Relaxed surfaces of P2O5 (C2/c)

Miller indices refer to the conventional cell with roughly a = 6.2 Å, b = 7.7 Å, c = 6.2 Å, beta = 113.9°. A slab's termination, or an adsorbate's site, needn't be the most stable one. Unless it was free, the lattice is the bulk crystal's, which may come from another functional.

A (10-1) slab (40 O and 16 P atoms), relaxed in PBEsol with the first 22 atoms held:
56
Lattice="6.7383 0 0 0 7.6557 0 0 0 24.0922" pbc="T T F"
O 1.285 4.285 10.566
O 4.654 7.198 10.566
O 2.511 0.54 10.753
O 5.88 3.288 10.753
P 2.511 5.186 10.753
P 5.88 6.298 10.753
O 3.737 4.285 10.939
O 0.367 7.198 10.939
P 1.652 0 12.046
P 5.021 3.828 12.046
O 5.706 5.395 11.994
O 2.337 6.089 11.994
O 0.967 1.567 12.098
O 4.336 2.261 12.098
O 2.937 0.457 13.154
O 6.306 3.371 13.154
P 4.163 1.358 13.34
P 0.793 2.47 13.34
O 4.163 4.368 13.34
O 0.793 7.116 13.34
O 5.389 0.457 13.526
O 2.019 3.371 13.526
O 2.033 4.381 5.819
O 0.887 2.229 6.66
P 1.699 3.578 6.974
O 5.298 1.61 7.265
O 3.029 2.917 7.675
P 0.105 1.374 7.768
O 0.413 7.618 7.875
O 3.287 0.17 8.079
O 0.887 4.307 8.116
P 4.347 2.384 8.272
O 5.187 3.69 8.469
O 0.323 2.206 9.111
P 6.609 3.838 9.404
O 6.109 5.458 9.49
O 2.755 6.077 9.519
P 3.398 0.025 9.554
O 4.184 1.686 9.616
P 3.275 3.853 14.538
O 2.489 5.513 14.476
O 0.565 1.63 14.602
O 3.918 2.249 14.573
P 0.064 0.01 14.688
O 6.35 6.034 14.981
O 1.486 7.518 15.623
P 2.326 6.212 15.82
O 5.786 0.48 15.976
O 3.386 3.998 16.013
O 6.26 3.79 16.217
P 6.568 5.202 16.325
O 3.645 6.744 16.417
O 1.375 5.438 16.827
P 4.974 7.406 17.118
O 5.786 6.057 17.432
O 4.64 0.553 18.273

A (110) slab (30 O and 12 P atoms), relaxed in PBEsol:
42
Lattice="4.9067 0 0 -1.5721 6.008 0 0 0 28.4947" pbc="T T F"
O -0.271 2.325 6.7
P -0.446 2.822 8.05
O 3.153 3.73 8.245
O 0.721 3.759 8.596
O 4.332 1.714 9.201
O 2.125 5.557 9.27
P 2.101 3.854 9.498
O 2.099 2.158 9.802
P 3.084 0.897 9.875
O 1.609 0.08 10.309
O 3.526 4.02 10.701
O 1.186 3.966 10.982
P -0.131 4.78 11.124
O 3.749 0.858 11.376
O -0.297 5.171 12.62
P 3.448 1.273 12.829
O 2.121 2.056 12.843
O -0.278 2.163 13.229
O 3.345 0.036 13.73
O 1.204 3.839 13.993
P 1.134 2.223 14.247
P 0.348 5.227 14.247
O 1.065 0.606 14.501
O -1.076 4.409 14.765
O 2.547 2.282 15.266
O 0.148 2.39 15.652
P 3.727 3.172 15.666
O 0.993 5.282 15.874
O 3.426 3.587 17.119
P 0.827 5.673 17.37
O 1.083 0.479 17.513
O 3.65 0.425 17.793
O 0.66 4.365 18.186
P -0.816 3.548 18.619
O 0.169 2.287 18.693
P 0.168 0.591 18.996
O 3.478 4.896 19.225
O 2.843 2.731 19.294
O 1.548 0.686 19.899
O 4.023 0.716 20.25
P 2.715 1.624 20.445
O 2.54 2.12 21.795

A (010) slab (30 O and 12 P atoms), relaxed in PBEsol:
42
Lattice="6.1393 0 0 -2.5129 5.6792 0 0 0 25.1236" pbc="T T F"
O -1.509 3.783 5.784
O 3.288 2.114 7.125
P 4.176 3.422 7.103
O 1.588 0.344 7.351
P 2.418 1.233 8.146
O 3.362 4.451 8.133
O -0.902 3.174 8.36
O 3.508 0.596 9.097
O 1.635 2.232 9.076
P -1.79 4.076 9.342
O 1.284 4.213 10.101
O -1.023 5.138 10.09
O 3.561 3.252 10.351
P 1.891 2.767 10.644
P 0.679 5.65 10.625
O 4.767 0.443 11.111
O 0.245 2.304 11.097
O 2.474 1.329 11.194
P -0.559 1.375 12.02
O 2.191 3.362 12.232
O 0.298 5.002 12.182
O 0.378 0.522 12.891
O 4.625 2.162 12.941
P 1.254 4.215 13.104
O 4.287 4.169 13.93
O 0.441 3.282 14.012
O 2.058 5.143 14.027
P -1.134 2.81 14.499
P -2.435 5.606 14.48
O 1.748 0.412 14.772
O -0.53 1.374 15.022
O 3.303 2.298 15.033
P 2.536 1.237 15.782
O -0.818 3.436 16.027
O 3.449 5.072 16.048
O 3.424 0.334 16.763
O 1.549 1.611 16.991
P 4.231 4.073 16.977
O 3.401 3.183 17.773
P 2.363 0.582 18.02
O -1.038 4.954 17.998
O 2.817 0.943 19.34

A (10-2) slab (70 O and 28 P atoms), relaxed in PBEsol:
98
Lattice="7.6557 0 0 0 11.297 0 0 0 25.9853" pbc="T T F"
O 5.985 7.497 6.667
O 1.963 1.796 6.785
O 3.538 5.159 7.206
O 4.74 9.489 7.676
O 3.815 0.448 7.91
P 2.818 1.784 7.952
P 5.455 7.888 7.962
O 3.988 2.81 8.128
P 4.044 4.413 8.337
P 3.891 10.363 8.572
O 7.627 2.451 8.651
O 5.622 4.429 8.651
O 2.363 9.85 8.729
O 4.516 7.275 8.918
O 6.798 8.46 8.929
O 0.442 0.057 9.448
O 2.221 1.721 9.437
O 7.093 6.197 9.357
P 0.555 1.697 9.746
O 3.306 4.663 9.721
P 6.398 4.904 9.946
O 1.513 7.092 10.032
P 7.586 7.608 9.989
P 1.437 10.308 9.957
O 4.463 10.44 9.983
O 5.969 1.238 10.153
O 0.613 9.174 10.5
O 7.352 4.023 10.609
O 5.263 5.342 10.934
O 4.338 2.969 11.046
O 3.386 8.627 11.054
O 2.341 10.857 11.066
O 0.647 1.739 11.312
P 5.238 1.734 11.327
P 3.841 4.573 11.306
P 2.455 7.449 11.285
O 6.989 7.431 11.429
O 3.22 6.199 11.648
P 3.893 10.316 11.583
O 2.253 3.99 11.687
O 4.276 0.619 11.936
O 5.433 9.689 11.89
O 6.157 2.16 12.541
O 1.528 7.82 12.482
O 0.433 5.649 12.559
O 7.249 11.279 12.634
P 1.331 4.436 12.84
O 4.38 4.518 12.878
P 0.013 1.627 12.959
P 0.013 7.275 12.959
O 3.302 10.032 13.041
P 6.351 10.115 13.079
O 0.433 3.271 13.285
O 1.525 1.093 13.377
O 6.154 6.73 13.437
O 7.249 8.901 13.36
O 3.407 2.635 13.983
O 2.25 4.861 14.028
O 5.43 10.56 14.231
P 3.789 4.234 14.336
O 4.463 8.351 14.27
O 0.693 7.119 14.49
P 2.444 1.519 14.592
O 7.036 1.514 14.606
P 5.227 7.101 14.634
P 3.842 9.977 14.612
O 3.345 0.284 14.872
O 5.342 3.693 14.853
O 4.296 5.924 14.865
O 2.419 9.208 14.985
O 0.331 10.527 15.309
O 7.07 5.376 15.419
O 1.714 2.015 15.766
O 3.22 4.11 15.935
P 0.096 6.942 15.93
O 6.17 7.458 15.887
P 6.246 4.242 15.961
P 1.285 9.647 15.972
P 7.128 1.556 16.172
O 4.377 9.887 16.197
O 5.462 1.532 16.481
O 7.24 3.196 16.471
O 0.589 8.353 16.561
O 0.885 6.09 16.989
O 3.167 7.275 17
O 5.319 4.7 17.19
O 0.056 0.802 17.267
P 3.791 4.187 17.347
O 2.061 10.121 17.267
P 3.639 10.137 17.582
O 3.694 0.443 17.79
P 4.865 1.469 17.967
O 3.868 2.805 18.008
P 2.228 6.662 17.957
O 2.942 5.061 18.243
O 4.145 9.391 18.713
O 5.719 1.458 19.133
O 1.698 7.053 19.251
